Relaxed structures from a DFT study of a Si dangling bond (backed by two Si and one O) near the interface of Al2O3 on Si(001)

They can include metastable forms and reference structures, such as a clean host or a free molecule. Learned potentials proposed many of the starting structures, and made any amorphous part.

A periodic cell (Al108H7O186Si208, net moment 1 μB), relaxed in HSE06:
509
Lattice="10.8885 10.8885 0 -10.8885 10.8885 0 0.0498 0.3116 31.9149" pbc="T T T"
O 1.362 4.241 0.111
O -6.877 7.085 0.129
O 4.007 7.083 0.126
O 1.416 15.111 0.087
Si -5.799 5.919 0.54
Si 5.095 5.923 0.526
Si -4.893 10.419 0.506
Si 5.991 10.422 0.505
Si 0.215 16.176 0.545
Si -2.527 2.582 0.556
Si 0.17 5.317 0.558
Si -2.523 13.47 0.55
Si -0.211 0.451 0.691
Si 2.483 3.166 0.696
Si -7.87 8.241 0.734
Si 3.015 8.243 0.726
Si -3.166 8.763 0.666
Si 7.717 8.764 0.664
Si -0.202 11.346 0.682
Si 2.535 14.065 0.728
Si 1.355 6.962 1.819
Si -4.021 12.22 1.837
Si 6.86 12.222 1.841
Si 1.362 17.841 1.821
Si -1.366 4.172 1.902
Si 4.091 4.309 1.929
Si -4.11 6.976 1.854
Si 6.778 6.975 1.852
Si -1.404 9.709 1.89
Si 9.475 9.704 1.894
Si -1.346 15.056 1.891
Si 1.395 1.542 1.994
Si -6.594 9.669 2.005
Si 4.292 9.666 2.003
Si 1.407 12.435 1.99
Si 4.091 15.226 1.988
Si -5.388 13.718 3.138
Si -2.718 5.598 3.189
Si 0.019 8.323 3.188
Si -8.059 11.038 3.244
Si 2.829 11.036 3.247
Si 5.505 13.724 3.157
Si -2.707 16.482 3.175
Si 0.019 19.205 3.182
Si -0.026 2.862 3.341
Si 2.695 5.635 3.286
Si -0.015 13.749 3.341
Si 2.695 16.545 3.321
Si -5.365 8.269 3.387
Si 5.522 8.266 3.384
Si -2.692 11.029 3.357
Si 8.19 11.028 3.359
Si -4.055 15.101 4.54
Si -4.055 4.215 4.559
Si 1.371 4.245 4.64
Si -1.346 6.962 4.569
Si -9.484 9.673 4.558
Si 1.407 9.673 4.563
Si -6.743 12.427 4.596
Si 4.144 12.425 4.602
Si -1.347 17.848 4.566
Si -1.348 1.503 4.699
Si 4.085 6.944 4.665
Si -6.8 6.959 4.684
Si -4.018 9.644 4.71
Si 6.865 9.642 4.711
Si -1.34 12.391 4.697
Si 1.369 15.136 4.652
Si 5.478 5.558 5.949
Si 0.06 0.127 5.969
Si -2.716 2.895 5.996
Si 2.761 2.875 5.965
Si -5.413 5.561 5.961
Si 0.013 5.616 5.973
Si -8.155 8.34 5.991
Si -2.654 8.287 6.021
Si 2.736 8.329 5.984
Si 8.234 8.286 6.018
Si 0.062 11.016 5.973
Si 5.477 11.049 5.995
Si -5.41 11.052 5.991
Si -2.716 13.784 5.985
Si 2.76 13.763 5.972
Si 0.008 16.506 5.978
Si 1.406 1.5 7.33
Si -1.337 4.249 7.341
Si 4.122 4.226 7.324
Si -4.051 6.923 7.338
Si 6.836 6.921 7.332
Si 1.387 6.965 7.343
Si -6.784 9.689 7.344
Si -1.289 9.669 7.346
Si 4.103 9.682 7.342
Si 9.598 9.668 7.343
Si 1.405 12.388 7.335
Si -1.342 15.137 7.34
Si 4.12 15.114 7.331
Si 1.385 17.856 7.345
Si -4.051 12.41 7.356
Si 6.834 12.409 7.362
Si 0.029 2.864 8.685
Si -2.685 5.593 8.716
Si 2.771 5.592 8.681
Si -5.411 8.31 8.686
Si 0.049 8.327 8.716
Si 5.478 8.307 8.685
Si -8.14 11.033 8.712
Si -2.659 11.037 8.691
Si 2.748 11.029 8.711
Si 8.229 11.036 8.691
Si -5.42 13.774 8.701
Si 0.026 13.754 8.685
Si 5.466 13.773 8.706
Si -2.689 16.482 8.715
Si 2.768 16.482 8.685
Si 0.047 19.217 8.717
Si 1.4 4.23 10.027
Si -4.024 9.668 10.036
Si 6.864 9.666 10.034
Si -6.773 12.4 10.038
Si 4.114 12.397 10.039
Si 1.397 15.119 10.029
Si -1.32 1.507 10.083
Si -4.046 4.23 10.065
Si -6.757 6.943 10.063
Si 4.131 6.941 10.063
Si -1.327 6.983 10.053
Si -9.497 9.678 10.092
Si 1.391 9.677 10.093
Si -1.321 12.396 10.084
Si -4.047 15.118 10.065
Si -1.329 17.871 10.052
Si -2.713 2.86 11.435
Si 2.741 2.85 11.388
Si -5.357 5.614 11.439
Si 0.045 5.614 11.366
Si -8.128 8.296 11.419
Si -2.68 8.323 11.44
Si 2.761 8.295 11.419
Si 8.208 8.323 11.44
Si -5.368 11.066 11.362
Si 5.52 11.064 11.362
Si -2.715 13.749 11.436
Si 2.739 13.738 11.388
Si -5.357 16.502 11.439
Si 0.041 16.504 11.367
Si 0.027 0.143 11.474
Si 0.027 11.03 11.474
Si -1.348 4.292 12.699
Si -6.704 9.687 12.668
Si 4.184 9.685 12.669
Si -6.73 15.069 12.69
Si 4.159 15.069 12.689
Si -1.351 15.181 12.701
Si 1.402 1.52 12.81
Si 1.38 6.934 12.778
Si -1.368 9.685 12.848
Si 9.52 9.686 12.847
Si -4.061 12.376 12.83
Si 1.401 12.408 12.811
Si 6.829 12.375 12.828
Si 1.38 17.824 12.777
Si -3.988 6.965 12.851
Si -3.988 17.853 12.851
Si 2.822 5.52 14.006
Si 2.822 16.41 14.005
Si -0.05 2.944 14.055
Si -5.363 8.422 14.101
Si 5.526 8.422 14.102
Si -8.028 10.992 14.057
Si 2.86 10.992 14.057
Si -0.052 13.833 14.055
Si -2.608 5.571 14.22
Si -0.011 8.278 14.161
Si -5.439 13.758 14.164
Si 5.45 13.757 14.162
Si -2.61 16.461 14.223
Si -0.01 19.167 14.16
Si -2.74 11.04 14.27
Si 8.149 11.041 14.269
Si -6.734 6.967 15.259
Si 4.154 6.966 15.259
Si 1.441 4.19 15.357
Si -9.443 9.669 15.356
Si 1.445 9.668 15.357
Si 1.44 15.08 15.356
Si -1.391 1.657 15.514
Si 4.102 12.368 15.55
Si -1.392 12.545 15.515
Si -4.051 15.087 15.526
Si 6.84 15.086 15.523
Si -6.787 12.367 15.55
Si -1.288 6.942 15.677
Si -4.119 9.688 15.707
Si 6.77 9.69 15.707
Si -1.287 17.832 15.676
Si 0.466 0.602 16.395
Si 0.467 11.491 16.393
Si -5.187 5.903 16.639
Si 5.701 5.906 16.642
Si 2.677 8.132 16.613
Si -8.733 13.173 16.558
Si 2.156 13.175 16.557
Si 2.676 19.021 16.613
Si 0.521 5.804 16.756
Si 0.52 16.694 16.755
Si -2.912 8.106 17.02
Si -2.932 13.617 17.04
Si 7.958 13.618 17.038
Si -2.91 18.997 17.019
O 1.571 7.018 17.145
Si -5.289 11.326 17.085
Si 5.6 11.328 17.084
O 1.57 17.907 17.145
O -4.035 6.916 17.275
O -4.034 17.808 17.275
O -3.919 12.274 17.502
O 6.972 12.275 17.501
H 0.156 0.311 17.823
H 4.927 5.351 17.768
O -7.301 8.713 17.798
O 3.59 8.709 17.798
H 0.157 11.201 17.822
H 4.928 16.234 17.764
O 2.18 2.358 18.22
O 0.44 5.045 18.207
O 2.178 13.248 18.219
O 0.44 15.934 18.205
O -2.369 8.757 18.387
O 8.523 8.76 18.386
O -2.604 3.349 18.467
O -2.602 14.234 18.469
O -5.687 11.269 18.72
O 5.202 11.271 18.719
Al 1.067 3.628 19.247
Al 1.065 14.516 19.246
O -9.4 10.036 19.289
O 1.488 10.036 19.288
Al -9.275 11.744 19.282
Al 1.613 11.744 19.28
Al -3.859 11.778 19.402
Al 7.031 11.78 19.401
Al -7.158 8.266 19.455
Al 3.731 8.265 19.456
O 2.503 4.668 19.604
O -5.46 7.609 19.617
O 5.429 7.606 19.623
O -2.103 11.495 19.602
O 8.788 11.498 19.603
O 2.5 15.556 19.606
O 0.348 2.053 19.683
O 0.347 12.941 19.682
Al 1.161 6.046 19.753
O -5.476 15.589 19.832
O 5.41 15.591 19.83
Al 1.161 16.934 19.753
O -2.969 5.611 19.862
Al -2.241 9.632 19.928
Al 8.65 9.634 19.927
O -2.968 16.497 19.863
O 2.245 7.476 20
O 2.245 18.364 19.999
Al -3.249 3.774 20.142
Al -4.63 6.151 20.051
O -0.197 7.202 20.096
Al -3.249 14.661 20.143
Al -4.629 17.037 20.057
O -0.197 18.091 20.097
O -3.978 10.165 20.306
O 6.913 10.166 20.302
O -4.303 13.184 20.311
O 6.586 13.186 20.309
Al 0.856 8.781 20.356
Al -6.44 11.103 20.404
Al 4.449 11.106 20.402
Al 0.856 19.669 20.357
O -7.984 11.946 20.496
O 2.904 11.948 20.493
Al -1.051 1.599 20.628
Al 3.905 4.425 20.586
O 0.283 4.674 20.575
Al -1.053 12.485 20.626
Al 3.905 15.314 20.585
O 0.278 15.562 20.573
Al -1.767 6.63 20.703
O -6.6 9.409 20.686
O 4.29 9.412 20.682
Al -1.766 17.517 20.704
O -0.721 9.62 20.809
O -0.721 20.51 20.81
Al -4.863 8.721 20.965
Al 6.027 8.726 20.962
O -2.81 8.105 21.082
O -2.81 18.993 21.081
O -1.816 3.129 21.156
O -1.817 14.014 21.157
O -6.746 13.919 21.634
O 4.141 13.92 21.635
O -4.769 6.606 21.797
O 6.122 6.598 21.803
O -5.653 11.619 21.915
O 5.239 11.62 21.913
O -0.267 0.925 22.04
O 3.417 5.491 22.017
O -0.269 11.812 22.038
O 3.417 16.381 22.015
Al -0.446 4.438 22.143
O 1.378 9.199 22.114
Al -8.064 12.786 22.057
Al 2.82 12.789 22.053
Al -5.028 13.385 22.062
Al 5.861 13.386 22.061
O -3.95 14.938 22.055
O 6.939 14.94 22.055
Al -0.444 15.324 22.144
O 1.378 20.089 22.115
O -1.798 5.689 22.229
O -1.796 16.576 22.23
O 1.542 3.107 22.384
O 1.54 13.999 22.382
Al -0.242 10.029 22.517
Al -0.242 20.919 22.518
O -4.67 9.137 22.732
O 6.221 9.138 22.728
Al 4.665 6.46 22.763
Al 4.665 17.352 22.759
Al -2.677 8.44 22.885
Al 8.211 8.441 22.884
Al -4.219 10.929 22.907
Al 6.674 10.93 22.905
O -3.519 12.555 22.908
O 7.373 12.556 22.904
Al -2.554 3.117 22.963
Al 2.18 4.638 22.983
Al -2.555 14.004 22.963
Al 2.182 15.528 22.98
Al -3.656 5.571 23.099
O 0.726 5.599 23.056
Al -3.658 16.459 23.1
O 0.728 16.489 23.054
O -0.889 8.299 23.185
O -0.888 19.187 23.181
O -6.9 7.963 23.26
O 3.991 7.962 23.256
O -2.538 10.211 23.252
O 8.354 10.212 23.253
O -8.704 11.768 23.326
O 2.179 11.768 23.32
O -0.808 3.164 23.431
Al -8.457 8.764 23.41
Al 2.433 8.761 23.407
O -0.809 14.051 23.432
Al 0.441 1.804 23.501
Al 0.438 12.689 23.502
Al 0.024 6.987 23.949
Al 0.024 17.876 23.945
O -3.228 7.146 23.956
O -5.592 13.615 23.971
O 5.304 13.619 23.97
O -5.394 16.451 23.997
O 5.496 16.453 23.992
O -3.227 18.036 23.956
O -0.138 10.818 24.24
O -0.134 21.706 24.242
O -2.914 4.348 24.304
Al -5.903 9.173 24.276
Al 4.988 9.176 24.271
O -2.916 15.236 24.304
O 2.993 4.141 24.445
O 2.996 15.03 24.443
O -5.158 10.824 24.492
O 5.737 10.825 24.49
O 1.475 7.834 24.573
O 1.473 18.724 24.574
O -7.686 9.746 24.727
O 3.208 9.75 24.716
Al -6.132 15.086 24.71
Al 4.762 15.089 24.707
Al -1.75 10.473 24.834
Al 9.142 10.476 24.837
Al -8.737 11.33 25.084
Al 2.157 11.326 25.076
Al -5.803 12.308 25.091
Al 5.095 12.31 25.088
O 1.057 2.053 25.287
O 1.06 12.938 25.285
O -0.612 6.145 25.362
O -0.611 17.036 25.357
Al -2 5.06 25.593
Al -3.481 7.676 25.645
Al 7.409 7.681 25.645
O -5.169 8.29 25.645
O 5.721 8.293 25.641
Al -2.001 15.951 25.588
O -2.324 9.037 25.695
O 8.569 9.04 25.697
O -7.432 12.457 25.69
O 3.462 12.453 25.677
Al 2.343 14.026 25.847
Al 2.338 3.144 25.856
Al 2.014 8.437 26.194
O -2.34 11.475 26.188
O 8.553 11.479 26.191
Al 2.016 19.331 26.193
O -3.151 6.096 26.438
O -9.434 10.226 26.447
O 1.454 10.221 26.436
O -3.146 16.991 26.437
O -6.383 15.221 26.487
O 4.514 15.227 26.483
O 1.862 4.887 26.604
O -5.005 12.892 26.569
O 5.889 12.896 26.57
O 1.864 15.772 26.607
O -1.007 4.225 26.822
O 3.483 7.432 26.751
O -1.007 15.111 26.81
O 3.483 18.32 26.754
Al 0.288 5.745 26.93
Al 0.29 16.637 26.921
Al 3.417 5.701 27.064
Al 3.422 16.588 27.062
O 0.816 7.519 27.183
Al -3.526 12.249 27.188
Al 7.368 12.254 27.192
O 0.814 18.411 27.179
Al -5.684 8.109 27.418
Al 5.204 8.113 27.413
Al -2.649 9.754 27.352
Al 8.241 9.758 27.354
O -3.624 8.284 27.668
O 7.263 8.289 27.666
Al 0.425 10.862 27.744
Al -6.141 13.749 27.687
O -8.126 13.761 27.735
O 2.775 13.759 27.714
Al 4.748 13.751 27.685
Al -10.455 10.866 27.76
O -0.939 9.726 27.94
O -0.937 20.624 27.947
Al -1.197 2.984 28.011
Al -1.207 13.87 27.994
O 5.672 6.541 28.247
Al -3.256 6.585 28.162
O -3.82 10.88 28.227
O 7.067 10.883 28.228
O -2.916 13.533 28.174
O 7.984 13.53 28.187
Al -3.255 17.48 28.161
O -0.233 1.537 28.345
O -5.217 6.54 28.26
O -0.26 12.412 28.327
O -6.183 9.421 28.382
O 4.705 9.422 28.38
O -1.436 6.886 28.523
Al -0.237 8.139 28.473
O -1.44 17.786 28.534
Al -0.236 19.031 28.473
O 0.526 5.233 28.696
O 0.517 16.125 28.683
Al 1.928 4.202 28.819
O 3.343 5.279 28.838
O -6.432 12.242 28.792
O 4.45 12.241 28.788
Al 1.917 15.089 28.79
O 3.339 16.159 28.835
O 1.809 10.953 28.939
Al 2.721 12.436 28.95
O -9.071 10.957 28.955
Al -8.157 12.439 28.972
O -5.265 14.668 28.958
O 5.623 14.667 28.958
Al -5.417 10.744 29.132
Al 5.468 10.746 29.13
O -2.91 5.223 29.285
O -2.911 16.115 29.281
Al 5.025 5.405 29.41
Al 5.017 16.288 29.418
Al -3.581 14.528 29.531
Al 7.304 14.527 29.535
Al -1.064 5.417 29.625
Al -1.063 16.304 29.619
O -0.964 3.518 29.695
O -0.979 14.403 29.679
O 1.697 2.725 29.911
O 0.559 8.613 29.873
O 1.659 13.608 29.855
O 0.564 19.504 29.871
Al 0.004 2.098 30.192
Al -0.014 12.979 30.169
Al -9.485 9.958 30.391
Al 1.403 9.958 30.381
O 5.706 10.902 30.85
O -5.178 10.898 30.851
O -10.482 11.345 31.049
O 0.41 11.347 31.039
O -5.348 16.481 31.023
O 5.516 16.456 31.039
O -0.634 6.03 31.183
H -2.693 8.692 31.202
H 8.194 8.696 31.2
O -3.348 14.061 31.157
O 7.541 14.058 31.159
O -0.598 16.894 31.177
O -8.29 9.607 31.53
O 2.601 9.61 31.519
H 3.375 13.737 31.557
O -1.1 2.003 31.901
O -1.101 12.889 31.889
